Relaxed point defects in Hf5MoN6 (C2/m)

Each is one defect in a periodic cell, named by the atoms that it adds and removes. Nearby atoms may have rearranged, and its site needn't be the most stable one. Unless it was free, the lattice is the bulk crystal's, which may come from another functional.

Cu in place of one Hf atom (CuHf29Mo6N36), relaxed in r2SCAN:
72
Lattice="0 9.5512 0 -6.4601 -4.7756 -5.1951 -3.6211 0 10.3665" pbc="T T T"
Cu -6.295 4.778 -4.806
N -5.515 -3.069 -3.87
N -5.51 0.002 -3.933
N -5.515 3.072 -3.87
Hf -4.583 -1.559 -2.56
Mo -7.333 0.002 -2.559
Hf -4.583 1.563 -2.56
Mo -4.421 4.778 -2.59
N -6.371 4.778 -1.356
N -6.397 -1.655 -1.257
N -6.397 1.659 -1.257
N -3.665 3.098 -1.256
N -3.665 6.457 -1.256
N -3.773 0.002 -1.233
Hf -2.788 4.778 -0.088
Hf -8.273 -1.505 -0.003
Hf -2.675 -1.491 -0.039
Hf -5.504 0.002 0.005
Hf -2.676 1.495 -0.039
Hf -5.568 3.262 0.046
Hf -8.261 4.778 -0.017
Hf -5.568 6.293 0.046
N -1.836 3.155 1.238
N -4.466 4.778 1.248
N -1.836 6.4 1.238
N -7.4 -3.119 1.282
N -4.592 -1.616 1.277
N -7.264 0.002 1.274
N -1.844 0.002 1.332
N -4.592 1.62 1.277
N -7.4 3.123 1.282
Mo -6.334 4.778 2.477
Hf -6.452 -1.588 2.592
Hf -6.452 1.592 2.592
Hf -0.913 1.551 2.598
Hf -3.624 3.184 2.567
Hf -3.624 6.371 2.567
Hf -0.913 8.005 2.598
Mo -3.758 0.002 2.707
N -8.253 4.778 3.825
N -8.246 -1.621 3.916
N -5.619 0.002 3.92
N -8.246 1.625 3.916
N -2.683 1.66 3.892
N -5.484 3.155 3.89
N -2.796 4.778 3.883
N -5.484 6.401 3.89
N -2.683 7.896 3.892
Hf -4.508 -1.515 5.114
Hf -4.508 1.519 5.114
Hf -7.296 0.002 5.245
Hf -7.383 3.283 5.165
Hf -4.567 4.778 5.167
Hf -7.383 6.272 5.165
Hf -1.813 6.285 5.192
N -6.42 -1.659 6.427
N -6.42 1.662 6.426
N -3.688 3.119 6.426
N -6.318 4.777 6.379
N -3.688 6.436 6.426
N -3.708 0.002 6.508
Hf -5.516 3.215 7.715
Mo -2.712 4.778 7.697
Hf -5.516 6.34 7.715
Mo -5.596 0.002 7.832
Hf -2.733 1.536 7.784
Hf -2.734 8.019 7.784
N -4.553 1.698 9.027
N -4.553 7.857 9.027
N -4.561 4.777 9.073
Hf -3.631 3.196 10.353
Hf -3.631 6.359 10.353

Cu in place of one Mo atom (CuHf30Mo5N36), relaxed in r2SCAN:
72
Lattice="0 9.5512 0 -6.4601 -4.7756 -5.1951 -3.6211 0 10.3665" pbc="T T T"
N -5.552 -3.16 -3.919
N -5.527 0.003 -3.893
N -5.553 3.164 -3.919
Hf -4.585 -1.592 -2.643
Hf -4.586 1.596 -2.643
Mo -4.611 4.778 -2.507
Cu -6.975 -0.004 -2.289
N -6.414 -1.68 -1.26
N -3.741 0.002 -1.322
N -6.414 1.683 -1.261
N -3.644 3.107 -1.266
N -6.518 4.778 -1.29
N -3.643 6.449 -1.266
Hf -2.753 -1.518 0.013
Hf -5.482 0.002 0.039
Hf -0.003 0.002 0.008
Hf -2.753 1.522 0.013
Hf -5.449 3.262 -0.048
Hf -0.041 3.282 0.023
Hf -8.247 4.777 0.007
Hf -2.738 4.778 0.015
Hf -5.449 6.293 -0.048
Hf -0.041 6.273 0.022
N -7.349 -3.154 1.259
N -4.624 -1.651 1.254
N -7.224 0.002 1.262
N -1.734 0.002 1.264
N -4.623 1.655 1.254
N -1.86 3.124 1.267
N -7.349 3.159 1.259
N -1.86 6.431 1.267
N -4.63 4.778 1.355
Mo -9.097 0.001 2.418
Mo -3.607 0.001 2.463
Hf -9.176 -3.179 2.591
Hf -6.42 -1.593 2.595
Hf -6.42 1.599 2.594
Hf -0.936 1.589 2.584
Hf -9.175 3.182 2.592
Hf -3.626 3.217 2.571
Hf -3.628 6.338 2.571
Hf -0.935 7.965 2.585
Mo -6.542 4.778 2.712
N -8.252 -1.61 3.884
N -5.463 0.002 3.85
N -8.253 1.612 3.883
N -2.725 1.611 3.933
N -5.45 3.14 3.9
N -8.39 4.778 3.906
N -2.781 4.778 3.89
N -5.45 6.416 3.899
N -2.726 7.944 3.933
Hf -7.322 3.267 5.124
Hf -7.321 6.288 5.125
Hf -4.605 -1.528 5.218
Hf -7.317 0.002 5.177
Hf -4.607 1.532 5.217
Hf -1.829 3.274 5.203
Hf -4.581 4.778 5.198
Hf -1.828 6.281 5.203
N -6.446 -1.677 6.419
N -6.446 1.68 6.42
N -3.568 0.003 6.458
N -3.683 3.131 6.456
N -6.405 4.778 6.483
N -3.682 6.422 6.456
Mo -5.49 0.002 7.658
Hf -5.512 3.202 7.796
Hf -5.511 6.354 7.796
N -4.513 4.778 8.991
N -4.546 1.61 9.074
N -4.546 7.945 9.075

Cu in place of one N atom (CuHf30Mo6N35), relaxed in r2SCAN:
72
Lattice="0 9.5512 0 -6.4601 -4.7756 -5.1951 -3.6211 0 10.3665" pbc="T T T"
Hf -6.447 4.776 -5.139
N -5.558 -3.114 -3.935
N -5.45 0 -3.923
N -5.558 3.114 -3.935
Mo -7.313 0 -2.656
Mo -4.414 4.776 -2.704
Hf -4.647 -1.615 -2.599
Hf -4.647 1.615 -2.599
Cu -6.375 4.776 -1.385
N -6.422 -1.587 -1.255
N -3.784 0 -1.291
N -6.422 1.587 -1.255
N -3.653 3.117 -1.293
N -3.653 6.434 -1.293
Hf -2.705 -1.517 -0.074
Hf -2.705 1.517 -0.074
Hf -8.267 -1.543 -0.013
Hf -5.508 0 -0.006
Hf -8.267 1.543 -0.013
Hf -2.818 4.776 -0.048
Hf -5.497 -3.154 0.093
Hf -5.497 3.154 0.093
N -1.919 3.178 1.213
N -1.919 6.373 1.213
N -7.383 -3.129 1.306
N -4.58 -1.584 1.314
N -7.289 0 1.281
N -1.901 0 1.311
N -4.58 1.584 1.314
N -7.383 3.129 1.306
N -4.515 4.776 1.263
Hf -0.935 1.7 2.495
Hf -0.935 7.851 2.495
Hf -6.446 -1.575 2.609
Mo -9.154 0 2.601
Hf -6.446 1.575 2.609
Hf -3.673 3.197 2.597
Mo -6.327 4.776 2.579
Hf -3.673 6.354 2.597
Mo -3.764 0 2.767
N -8.241 4.776 3.847
N -8.225 -1.643 3.928
N -5.617 0 3.929
N -8.225 1.643 3.928
N -2.73 1.678 3.906
N -5.48 3.12 3.923
N -2.757 4.776 3.884
N -5.48 6.432 3.923
N -2.73 7.874 3.906
Hf -4.549 -1.515 5.148
Hf -4.549 1.515 5.148
Hf -7.31 0 5.199
Hf -1.862 0 5.171
Hf -7.357 3.263 5.203
Hf -4.582 4.776 5.15
Hf -7.357 6.288 5.203
N -3.653 3.143 6.434
N -6.265 4.776 6.406
N -3.653 6.408 6.434
N -6.414 -1.623 6.459
N -3.658 0 6.515
N -6.414 1.623 6.459
Hf -5.452 3.19 7.747
Hf -5.452 6.361 7.747
Hf -2.725 1.564 7.791
Hf -2.725 7.987 7.791
Mo -5.521 0 7.873
N -4.496 1.654 9.089
N -4.616 4.776 9.059
N -4.496 7.897 9.089
Hf -3.626 3.269 10.347
Hf -3.626 6.282 10.347

Mg in place of one Hf atom (Hf29MgMo6N36), relaxed in r2SCAN:
72
Lattice="0 9.5512 0 -6.4601 -4.7756 -5.1951 -3.6211 0 10.3665" pbc="T T T"
Hf -6.455 1.506 -5.192
N -5.56 -3.117 -3.907
N -5.509 -0.007 -3.911
N -5.577 3.095 -3.916
Hf -7.336 -3.191 -2.64
Hf -4.629 -1.589 -2.592
Hf -4.607 1.628 -2.568
Hf -7.353 3.221 -2.618
Mo -4.529 4.73 -2.65
Mo -7.352 0.022 -2.517
N -3.774 0.015 -1.288
N -3.644 3.136 -1.253
N -6.421 4.782 -1.329
N -3.665 6.399 -1.285
N -6.404 -1.656 -1.25
N -6.392 1.677 -1.241
Hf -8.268 -4.77 -0.011
Hf -8.268 -1.521 -0.011
Hf -2.694 -1.498 -0.047
Hf -5.508 0.003 -0.031
Hf -8.267 1.512 -0.011
Hf -2.668 1.514 -0.035
Hf -5.54 3.272 0.049
Hf -2.738 4.755 -0.022
Hf -5.534 6.285 0.043
N -7.391 -3.116 1.275
N -4.586 -1.613 1.267
N -7.26 -0.001 1.269
N -4.598 1.625 1.278
N -7.389 3.128 1.275
N -1.835 3.162 1.266
N -4.449 4.776 1.258
N -1.837 6.396 1.252
N -1.877 0.008 1.363
Mo -6.32 4.79 2.447
Hf -6.431 -1.584 2.585
Hf -6.44 1.587 2.596
Hf -3.645 3.194 2.589
Hf -3.636 6.361 2.578
Mo -3.754 0.014 2.725
N -8.195 4.784 3.812
N -8.238 -1.613 3.907
N -5.625 0.001 3.915
N -8.238 1.619 3.923
N -2.684 1.659 3.898
N -5.489 3.163 3.906
N -2.815 4.774 3.905
N -5.476 6.4 3.896
N -2.687 7.904 3.898
Hf -4.534 -1.504 5.125
Hf -4.54 1.51 5.131
Hf -10.078 -4.77 5.172
Mg -10.078 -1.578 5.172
Hf -7.333 -0.02 5.199
Hf -7.38 3.278 5.221
Hf -4.566 4.779 5.209
Hf -7.406 6.29 5.209
N -6.43 -1.642 6.427
N -3.668 3.119 6.423
N -3.682 6.454 6.415
N -3.654 0.007 6.504
N -6.409 1.627 6.458
N -6.302 4.79 6.465
Mo -2.724 4.797 7.689
Hf -5.465 6.405 7.744
Mo -5.551 -0.042 7.819
Hf -2.737 1.584 7.813
Hf -5.442 3.184 7.768
Hf -2.723 7.996 7.793
N -4.514 1.658 9.081
N -4.565 4.769 9.085
N -4.499 7.873 9.089

Mg in place of one Mo atom (Hf30MgMo5N36), relaxed in r2SCAN:
72
Lattice="0 9.5512 0 -6.4601 -4.7756 -5.1951 -3.6211 0 10.3665" pbc="T T T"
N -5.543 -3.169 -3.921
N -5.543 3.173 -3.921
N -5.565 0.001 -3.838
Hf -7.365 -3.221 -2.601
Hf -4.584 -1.584 -2.621
Mg -7.359 0 -2.601
Hf -4.584 1.587 -2.62
Hf -7.365 3.224 -2.6
Mo -4.627 4.778 -2.459
N -6.44 -1.588 -1.3
N -3.685 0.002 -1.318
N -6.44 1.592 -1.301
N -3.628 3.109 -1.259
N -6.529 4.778 -1.266
N -3.628 6.446 -1.259
Hf -5.494 3.237 -0.076
Hf -5.494 6.318 -0.075
Hf -5.48 0.002 0.038
Hf -8.258 4.777 0.011
Hf -2.783 4.778 -0.043
Hf -2.759 -1.537 0.066
Hf -2.759 1.542 0.066
N -7.341 -3.163 1.266
N -4.636 -1.666 1.252
N -7.272 0.001 1.291
N -1.733 0.002 1.261
N -4.636 1.67 1.251
N -7.341 3.168 1.267
N -1.822 3.188 1.294
N -4.594 4.778 1.317
N -1.822 6.367 1.294
Mo -3.64 0.002 2.443
Hf -9.175 -3.173 2.582
Hf -6.404 -1.59 2.591
Mo -9.143 0.002 2.554
Hf -6.404 1.594 2.59
Hf -9.175 3.176 2.582
Hf -3.673 3.202 2.607
Hf -3.673 6.353 2.607
Mo -6.497 4.778 2.716
N -2.696 4.777 3.832
N -8.223 -1.642 3.892
N -5.47 0.002 3.857
N -8.222 1.646 3.892
N -2.722 1.606 3.916
N -5.448 3.118 3.917
N -8.363 4.777 3.902
N -5.448 6.437 3.918
N -2.722 7.949 3.916
Hf -7.282 3.265 5.125
Hf -7.281 6.29 5.124
Hf -10.057 -1.501 5.154
Hf -4.604 -1.511 5.231
Hf -7.349 0.002 5.192
Hf -10.057 1.505 5.153
Hf -4.604 1.515 5.231
Hf -1.837 3.275 5.21
Hf -4.539 4.778 5.166
Hf -1.837 6.28 5.211
N -6.436 -1.658 6.432
N -6.436 1.662 6.431
N -3.527 0.002 6.458
N -3.671 3.134 6.468
N -6.419 4.777 6.499
N -3.671 6.422 6.468
Mo -5.402 0.002 7.646
Hf -5.491 3.186 7.772
Hf -5.491 6.369 7.772
N -4.576 4.777 9.041
N -4.545 1.611 9.092
N -4.545 7.945 9.092
Hf -3.621 0.002 10.352

Mg in place of one N atom (Hf30MgMo6N35), relaxed in r2SCAN:
72
Lattice="0 9.5512 0 -6.4601 -4.7756 -5.1951 -3.6211 0 10.3665" pbc="T T T"
Hf -6.46 1.515 -5.169
Hf -6.415 -1.657 -5.065
N -5.624 3.2 -3.957
N -5.469 0.028 -3.903
Mg -5.677 5.473 -3.497
Hf -4.612 -1.614 -2.612
Mo -7.33 0.051 -2.583
Hf -4.608 1.588 -2.615
Mo -3.931 4.766 -2.279
N -6.455 4.831 -1.514
N -3.782 0.013 -1.295
N -6.405 1.69 -1.285
N -6.449 -1.61 -1.248
N -3.636 3.001 -1.207
N -3.596 6.482 -1.204
Hf -8.238 -4.741 -0.052
Hf -2.782 -1.547 -0.063
Hf -5.542 0.02 -0.065
Hf -8.284 -1.471 0.031
Hf -8.271 1.525 0.003
Hf -2.752 1.547 -0.02
Hf -5.534 3.318 -0.022
Hf -2.693 4.771 0.037
Hf -5.549 6.285 -0.034
N -4.597 -1.587 1.247
N -7.366 3.151 1.236
N -1.849 6.425 1.247
N -7.366 -3.11 1.262
N -7.216 0.017 1.256
N -1.851 -0.007 1.288
N -4.622 1.633 1.264
N -1.921 3.176 1.296
N -4.538 4.824 1.313
Mo -9.097 0.075 2.432
Hf -9.147 3.168 2.506
Hf -9.134 -3.175 2.573
Hf -6.411 -1.575 2.572
Hf -6.439 1.6 2.573
Hf -3.725 3.223 2.578
Mo -6.446 4.762 2.601
Hf -3.623 6.407 2.562
Hf -0.955 7.98 2.592
Mo -3.739 0.007 2.694
Hf -1.191 1.702 2.709
N -8.247 -1.57 3.843
N -8.332 4.759 3.811
N -5.608 0.025 3.914
N -8.231 1.627 3.916
N -5.507 3.148 3.918
N -2.791 4.796 3.879
N -5.459 6.432 3.858
N -2.698 7.914 3.922
N -2.827 1.704 3.999
Hf -4.531 -1.512 5.102
Hf -7.346 -0.062 5.177
Hf -4.581 1.546 5.164
Hf -7.373 3.318 5.174
Hf -4.589 4.806 5.179
Hf -7.311 6.308 5.154
N -3.668 3.154 6.438
N -6.26 4.742 6.427
N -3.685 6.449 6.386
N -6.345 -1.559 6.457
N -3.665 0.006 6.465
N -6.428 1.627 6.468
Hf -5.462 6.364 7.715
Hf -5.405 3.21 7.803
Mo -5.498 0.015 7.898
N -4.527 7.783 9.016
N -4.53 1.698 9.054
N -4.442 4.756 9.093
Hf -3.818 -0.049 9.992

Ag in place of one Hf atom (AgHf29Mo6N36), relaxed in r2SCAN:
72
Lattice="0 9.5512 0 -6.4601 -4.7756 -5.1951 -3.6211 0 10.3665" pbc="T T T"
N -5.515 0 -3.917
N -5.501 -3.033 -3.83
N -5.501 3.033 -3.83
Hf -7.361 -3.227 -2.592
Mo -7.36 0 -2.551
Hf -7.361 3.227 -2.592
Mo -4.44 4.776 -2.627
Hf -4.568 -1.548 -2.543
Hf -4.568 1.548 -2.543
N -6.365 4.776 -1.356
N -6.396 -1.65 -1.251
N -6.396 1.65 -1.251
N -3.664 3.103 -1.257
N -3.664 6.449 -1.257
N -3.765 0 -1.197
Hf -2.792 4.776 -0.087
Hf -2.695 -1.504 -0.018
Hf -5.508 0 0.015
Ag 0 0 0
Hf -2.695 1.504 -0.018
Hf 0 3.21 0
Hf 0 6.341 0
Hf -5.573 3.264 0.053
Hf -5.573 6.288 0.053
N -1.834 3.152 1.244
N -4.448 4.776 1.239
N -1.834 6.399 1.244
N -7.399 -3.118 1.285
N -4.594 -1.62 1.282
N -7.278 0 1.278
N -4.594 1.62 1.282
N -7.399 3.118 1.285
N -1.926 0 1.404
Mo -6.303 4.776 2.449
Hf -6.454 -1.589 2.601
Hf -6.454 1.589 2.601
Hf -3.627 3.187 2.57
Hf -3.627 6.364 2.57
Mo -3.778 0 2.723
N -8.155 4.776 3.767
N -8.248 -1.624 3.928
N -5.634 0 3.933
N -8.248 1.624 3.928
N -2.683 1.658 3.886
N -5.488 3.156 3.89
N -2.804 4.776 3.893
N -5.488 6.396 3.89
N -2.683 7.893 3.886
Hf -4.509 -1.512 5.119
Hf -4.509 1.512 5.119
Hf -1.811 0 5.183
Hf -7.386 3.272 5.189
Hf -1.811 3.266 5.183
Hf -4.573 4.776 5.157
Hf -7.386 6.279 5.189
Hf -1.811 6.285 5.183
Hf -7.289 0 5.258
N -6.417 -1.673 6.429
N -6.417 1.673 6.429
N -3.685 3.125 6.422
N -6.316 4.776 6.368
N -3.685 6.426 6.422
N -3.716 0 6.527
Hf -5.513 3.228 7.714
Mo -2.722 4.776 7.722
Hf -5.513 6.323 7.714
Mo -5.641 0 7.799
Hf -2.72 1.549 7.764
Hf -2.72 8.002 7.764
N -4.58 1.743 9.002
N -4.58 7.808 9.002
N -4.567 4.776 9.088

Ag in place of one Mo atom (AgHf30Mo5N36), relaxed in r2SCAN:
72
Lattice="0 9.5512 0 -6.4601 -4.7756 -5.1951 -3.6211 0 10.3665" pbc="T T T"
N -5.421 0 -3.972
N -5.588 -3.112 -3.917
N -5.588 3.112 -3.917
Mo -4.548 4.776 -2.745
Hf -4.623 -1.601 -2.597
Hf -4.623 1.601 -2.597
N -3.817 0 -1.314
N -3.681 3.163 -1.293
N -6.394 4.776 -1.332
N -3.681 6.388 -1.293
N -6.382 -1.693 -1.199
N -6.382 1.693 -1.199
Hf -2.722 -1.494 -0.064
Hf -2.722 1.494 -0.064
Hf -8.274 -1.533 0.018
Hf -5.494 0 0.004
Hf -8.274 1.533 0.018
Hf -2.777 4.776 -0.016
Hf -5.549 3.282 0.052
Hf -5.549 6.269 0.052
N -1.889 3.083 1.188
N -1.889 6.469 1.188
N -7.377 -3.145 1.287
N -4.589 -1.612 1.281
N -7.281 0 1.295
N -1.877 0 1.321
N -4.589 1.612 1.281
N -7.377 3.145 1.287
N -4.454 4.776 1.303
Mo -6.305 4.776 2.525
Hf -6.437 -1.604 2.589
Hf -0.905 1.538 2.592
Hf -6.437 1.604 2.589
Hf -3.648 3.174 2.585
Ag -0.905 4.776 2.592
Hf -3.648 6.377 2.585
Hf -0.905 8.013 2.592
Mo -3.723 0 2.734
N -8.203 4.776 3.829
N -8.219 -1.632 3.921
N -5.57 0 3.888
N -8.219 1.632 3.921
N -2.682 1.664 3.905
N -5.478 3.142 3.916
N -5.478 6.409 3.916
N -2.682 7.887 3.905
N -2.849 4.776 3.96
Hf -4.512 -1.513 5.137
Hf -4.512 1.513 5.137
Hf -7.267 0 5.168
Hf -1.818 0 5.181
Hf -7.379 3.263 5.217
Hf -10.074 4.776 5.173
Hf -4.625 4.776 5.187
Hf -7.379 6.288 5.217
N -6.414 -1.634 6.438
N -6.414 1.634 6.438
N -3.672 3.144 6.434
N -3.672 6.408 6.434
N -3.689 0 6.526
N -6.321 4.776 6.467
Mo -5.587 0 7.83
Hf -2.716 1.558 7.775
Hf -5.455 3.172 7.765
Mo -2.716 4.776 7.775
Hf -5.455 6.379 7.765
Hf -2.716 7.993 7.775
N -4.515 1.631 9.068
N -4.611 4.776 9.06
N -4.515 7.92 9.068
Hf -3.618 3.243 10.337
Hf -3.618 6.308 10.337

Ag in place of one N atom (AgHf30Mo6N35), relaxed in r2SCAN:
72
Lattice="0 9.5512 0 -6.4601 -4.7756 -5.1951 -3.6211 0 10.3665" pbc="T T T"
N -5.589 3.123 -3.951
N -5.565 0.048 -3.863
Ag -5.466 -3.284 -3.843
Hf -4.604 1.616 -2.594
Hf -7.341 3.215 -2.622
Hf -4.505 -1.397 -2.508
Mo -4.51 4.526 -2.412
N -6.393 -1.625 -1.262
N -3.651 0.076 -1.272
N -6.389 1.66 -1.266
N -6.508 4.764 -1.288
N -3.668 6.412 -1.271
N -3.595 3.049 -1.153
Hf -8.238 1.514 -0.066
Hf -2.784 -1.555 0.042
Hf -8.238 -1.494 -0.036
Hf -5.51 -0.006 0.024
Hf -5.505 3.24 -0.005
Hf -8.261 4.774 0.012
Hf -2.761 4.773 -0.011
Hf -5.521 6.307 -0.047
Hf -2.764 1.53 0.074
N -7.368 -3.138 1.237
N -4.598 -1.634 1.267
N -7.375 0.018 1.317
N -1.744 0.003 1.287
N -4.626 1.638 1.306
N -7.372 3.141 1.258
N -1.862 3.206 1.304
N -4.523 4.801 1.266
N -1.819 6.381 1.276
Hf -6.398 -1.562 2.547
Mo -3.596 -0.007 2.576
Hf -6.427 1.576 2.595
Hf -3.714 3.22 2.596
Mo -6.373 4.765 2.558
Hf -3.656 6.384 2.581
Hf -1.099 1.611 2.699
Mo -0.966 4.787 2.755
N -8.218 -1.621 3.845
N -5.497 0.007 3.841
N -8.292 4.76 3.814
N -8.196 1.658 3.891
N -5.488 3.134 3.94
N -2.841 4.78 3.898
N -5.368 6.433 3.864
N -2.698 7.915 3.925
N -2.792 1.654 3.978
Hf -7.158 6.278 4.932
Hf -10.035 1.51 5.123
Hf -4.596 -1.499 5.191
Hf -7.337 -0.014 5.177
Hf -4.617 1.513 5.211
Hf -7.366 3.281 5.174
Hf -4.532 4.768 5.197
N -6.422 -1.629 6.437
N -3.562 -0.011 6.445
N -6.349 4.759 6.43
N -3.667 6.39 6.427
N -6.441 1.633 6.453
N -3.662 3.165 6.469
Mo -5.378 0.01 7.729
Hf -5.536 6.364 7.739
Hf -2.714 1.588 7.762
Hf -5.513 3.172 7.765
Hf -2.742 7.922 7.752
Mo -2.785 4.814 7.868
N -4.688 4.814 9.049
N -4.602 7.827 9.028
N -4.547 1.65 9.073
Hf -3.612 3.352 10.225
Hf -3.764 9.417 10.156

Au in place of one Hf atom (AuHf29Mo6N36), relaxed in r2SCAN:
72
Lattice="0 9.5512 0 -6.4601 -4.7756 -5.1951 -3.6211 0 10.3665" pbc="T T T"
Au -6.372 4.775 -4.889
N -5.515 0.002 -3.935
N -5.472 -2.973 -3.825
N -5.471 2.976 -3.825
Mo -7.337 0.001 -2.557
Mo -4.386 4.777 -2.552
Hf -4.565 -1.529 -2.541
Hf -4.565 1.533 -2.541
N -6.36 4.778 -1.374
N -3.658 3.086 -1.256
N -3.659 6.469 -1.256
N -6.395 -1.65 -1.249
N -3.761 0.002 -1.193
N -6.395 1.653 -1.249
Hf -2.789 4.778 -0.096
Hf -2.675 -1.501 -0.036
Hf -5.505 0.002 0.02
Hf -2.675 1.504 -0.036
Hf -5.566 3.266 0.047
Hf -8.256 4.777 -0.019
Hf -5.565 6.29 0.046
N -1.828 3.154 1.238
N -4.438 4.778 1.231
N -1.828 6.4 1.239
N -7.397 -3.117 1.283
N -4.592 -1.612 1.286
N -7.272 0.002 1.27
N -4.591 1.616 1.286
N -7.397 3.122 1.283
N -1.996 0.002 1.426
Mo -6.297 4.777 2.442
Hf -6.455 -1.586 2.597
Hf -6.455 1.591 2.597
Hf -0.913 1.559 2.616
Hf -3.628 3.19 2.565
Hf -3.628 6.366 2.566
Hf -0.913 7.995 2.616
Mo -3.799 0.002 2.75
N -8.144 4.778 3.725
N -8.252 -1.625 3.919
N -5.648 0.002 3.933
N -8.252 1.628 3.919
N -2.683 1.663 3.886
N -5.49 3.159 3.887
N -2.793 4.778 3.889
N -5.49 6.396 3.888
N -2.683 7.893 3.887
Hf -4.512 -1.509 5.111
Hf -4.513 1.513 5.111
Hf -7.382 3.276 5.162
Hf -1.813 3.266 5.189
Hf -4.569 4.778 5.161
Hf -7.382 6.279 5.162
Hf -1.814 6.289 5.19
Hf -7.291 0.002 5.254
N -6.417 -1.665 6.426
N -6.417 1.669 6.426
N -3.685 3.127 6.418
N -6.33 4.778 6.362
N -3.685 6.428 6.418
N -3.716 0.002 6.512
Hf -5.519 3.229 7.702
Mo -2.705 4.777 7.715
Hf -5.519 6.327 7.702
Mo -5.619 0.002 7.822
Hf -2.73 1.545 7.763
Hf -2.73 8.01 7.763
N -4.569 1.721 8.988
N -4.57 7.834 8.987
N -4.558 4.778 9.077
Hf -3.626 3.21 10.351
Hf -3.625 6.345 10.351

Au in place of one Mo atom (AuHf30Mo5N36), relaxed in r2SCAN:
72
Lattice="0 9.5512 0 -6.4601 -4.7756 -5.1951 -3.6211 0 10.3665" pbc="T T T"
N -5.41 -0.048 -3.981
N -5.572 -3.134 -3.914
N -5.602 3.097 -3.916
Mo -4.539 4.741 -2.743
Hf -7.362 -3.207 -2.603
Hf -4.64 -1.606 -2.603
Au -7.368 0.468 -2.592
Hf -4.601 1.6 -2.599
Hf -7.363 3.302 -2.602
N -3.819 -0.005 -1.314
N -3.68 3.153 -1.286
N -6.384 4.775 -1.329
N -3.679 6.378 -1.304
N -6.396 -1.691 -1.224
N -6.313 1.699 -1.105
Hf -2.716 -1.483 -0.082
Hf -2.717 1.498 -0.059
Hf -8.26 -1.548 0.006
Hf -5.49 -0.024 0.008
Hf -8.29 1.52 0.045
Hf -2.772 4.751 -0.016
Hf -5.544 6.273 0.05
Hf -5.544 3.294 0.073
N -1.946 6.472 1.096
N -1.865 3.085 1.216
N -7.376 -3.142 1.291
N -4.584 -1.623 1.279
N -7.274 -0.007 1.293
N -1.88 -0.001 1.321
N -4.584 1.604 1.296
N -7.377 3.141 1.29
N -4.443 4.771 1.31
Mo -6.304 4.784 2.515
Hf -9.173 -3.223 2.582
Hf -6.435 -1.603 2.591
Mo -9.17 0.001 2.566
Hf -6.433 1.606 2.596
Hf -9.174 3.212 2.583
Hf -3.62 3.166 2.591
Hf -3.662 6.378 2.589
Mo -3.725 -0.031 2.734
N -8.197 4.771 3.829
N -8.221 -1.635 3.919
N -5.569 -0.001 3.89
N -8.213 1.625 3.924
N -2.689 1.643 3.907
N -5.478 3.144 3.914
N -5.471 6.404 3.917
N -2.662 7.873 3.907
N -2.857 4.727 3.975
Hf -4.506 -1.512 5.134
Hf -10.057 1.519 5.125
Hf -4.512 1.512 5.14
Hf -7.26 -0.007 5.172
Hf -1.813 0 5.187
Hf -7.38 3.263 5.222
Hf -10.074 4.775 5.167
Hf -4.62 4.768 5.195
Hf -7.374 6.286 5.214
N -6.408 -1.636 6.44
N -6.413 1.632 6.436
N -3.666 3.135 6.437
N -3.675 6.407 6.432
N -3.687 -0.005 6.528
N -6.317 4.775 6.468
Mo -5.587 0.007 7.832
Hf -5.453 3.172 7.767
Hf -5.454 6.384 7.763
N -4.511 1.632 9.062
N -4.602 4.769 9.06
N -4.51 7.916 9.066
Hf -3.627 3.225 10.357

Au in place of one N atom (AuHf30Mo6N35), relaxed in r2SCAN:
72
Lattice="0 9.5512 0 -6.4601 -4.7756 -5.1951 -3.6211 0 10.3665" pbc="T T T"
N -5.587 3.119 -3.955
N -5.56 0.054 -3.863
Au -5.466 -3.27 -3.842
Hf -4.599 1.626 -2.587
Hf -7.336 3.214 -2.62
Hf -4.495 -1.38 -2.502
Mo -4.505 4.5 -2.426
N -6.39 -1.616 -1.253
N -3.643 0.083 -1.265
N -6.386 1.657 -1.262
N -6.502 4.759 -1.282
N -3.663 6.411 -1.267
N -3.588 3.054 -1.139
Hf -8.234 1.514 -0.065
Hf -2.779 -1.552 0.048
Hf -8.236 -1.492 -0.032
Hf -5.501 -0.003 0.032
Hf -5.501 3.237 0
Hf -8.259 4.773 0.017
Hf -2.754 4.777 -0.004
Hf -5.519 6.311 -0.049
Hf -2.756 1.536 0.076
N -7.364 -3.138 1.238
N -4.592 -1.635 1.269
N -7.371 0.02 1.317
N -1.75 0.004 1.295
N -4.619 1.639 1.312
N -7.369 3.141 1.259
N -1.861 3.209 1.309
N -4.517 4.806 1.263
N -1.813 6.381 1.277
Hf -6.392 -1.56 2.543
Mo -3.606 -0.01 2.59
Hf -6.424 1.579 2.596
Hf -3.715 3.227 2.598
Mo -6.364 4.764 2.551
Hf -3.651 6.387 2.582
Hf -1.107 1.613 2.704
Mo -0.966 4.783 2.758
N -8.211 -1.618 3.841
N -5.505 0.009 3.846
N -8.284 4.76 3.809
N -8.191 1.662 3.891
N -5.486 3.135 3.941
N -2.839 4.782 3.899
N -5.36 6.433 3.861
N -2.692 7.913 3.927
N -2.794 1.658 3.984
Hf -7.152 6.279 4.923
Hf -10.033 1.516 5.121
Hf -4.587 -1.497 5.186
Hf -7.336 -0.011 5.178
Hf -4.612 1.513 5.21
Hf -7.364 3.28 5.177
Hf -4.526 4.769 5.199
N -6.409 -1.614 6.436
N -3.56 -0.011 6.445
N -6.342 4.757 6.424
N -3.666 6.391 6.427
N -6.435 1.629 6.454
N -3.662 3.168 6.472
Mo -5.366 0.017 7.733
Hf -5.538 6.366 7.739
Hf -2.715 1.588 7.76
Hf -5.515 3.17 7.765
Hf -2.741 7.924 7.752
Mo -2.778 4.819 7.871
N -4.688 4.82 9.044
N -4.604 7.826 9.026
N -4.54 1.657 9.077
Hf -3.609 3.36 10.213
Hf -3.762 9.414 10.154
